Relaxed point defects in La6ZnSb15 (Imm2)

Each is one defect in a periodic cell, named by the atoms that it adds and removes. Nearby atoms may have rearranged, and its site needn't be the most stable one. Unless it was free, the lattice is the bulk crystal's, which may come from another functional.

One Zn vacancy (La18Sb45Zn2), relaxed in r2SCAN+rVV10:
65
Lattice="-12.9522 0 0 -6.4761 9.7849 7.7901 25.9044 0 -15.5802" pbc="T T T"
Sb 17.017 0 -13.434
Sb 21.84 0 -13.434
Sb 12.952 0 -13.282
La 8.639 2.614 -11.323
La 17.265 2.614 -11.323
La 12.952 2.679 -11.321
Sb 10.845 0 -11.213
Sb 15.06 0 -11.213
Sb 6.476 0 -11.067
Sb 8.653 5.887 -10.142
Sb 12.952 5.895 -10.15
Sb 17.251 5.887 -10.142
Sb 6.476 4.021 -9.041
Sb 10.781 3.972 -9.041
Sb 15.123 3.972 -9.041
Sb 6.476 0 -8.118
Sb 4.314 2.135 -7.967
Sb 8.638 2.135 -7.967
Sb 12.952 2.097 -7.994
La 6.476 7.244 -7.836
La 10.808 7.157 -7.802
La 15.097 7.157 -7.802
Sb 2.142 0 -7.347
Sb 10.81 0 -7.347
La 2.131 3.419 -5.692
La 6.476 3.429 -5.727
La 10.821 3.419 -5.692
Sb 4.318 5.878 -5.69
Sb 8.634 5.878 -5.69
Sb 12.952 5.887 -5.658
Sb 6.476 0 -4.829
Sb -2.098 0 -4.456
Sb 2.098 0 -4.456
Sb -4.358 2.064 -3.521
Sb 4.358 2.064 -3.521
La 6.476 7.106 -3.531
La -2.163 7.171 -3.532
La 2.163 7.171 -3.532
Sb 0 2.018 -3.417
Sb -2.177 3.898 -2.351
Sb 2.177 3.898 -2.351
Sb 6.476 3.89 -2.36
Zn -8.547 0 -1.875
Zn -4.405 0 -1.875
Sb -4.305 5.813 -1.251
Sb 0 5.764 -1.251
Sb 4.305 5.813 -1.251
Sb -10.71 0 -0.2
Sb -6.476 0 -0.172
Sb -2.242 0 -0.2
Sb -6.476 7.688 -0.204
Sb -2.162 7.65 -0.177
Sb 2.162 7.65 -0.177
La 0 2.541 -0.046
La -8.621 2.628 -0.012
La -4.332 2.628 -0.012
Sb -10.794 3.907 2.1
Sb -6.476 3.898 2.132
Sb -2.158 3.907 2.1
La -8.607 6.366 2.098
La -4.345 6.366 2.098
La 0 6.356 2.063
Sb -10.834 7.721 4.269
Sb -2.118 7.721 4.269
Sb -6.476 7.767 4.373
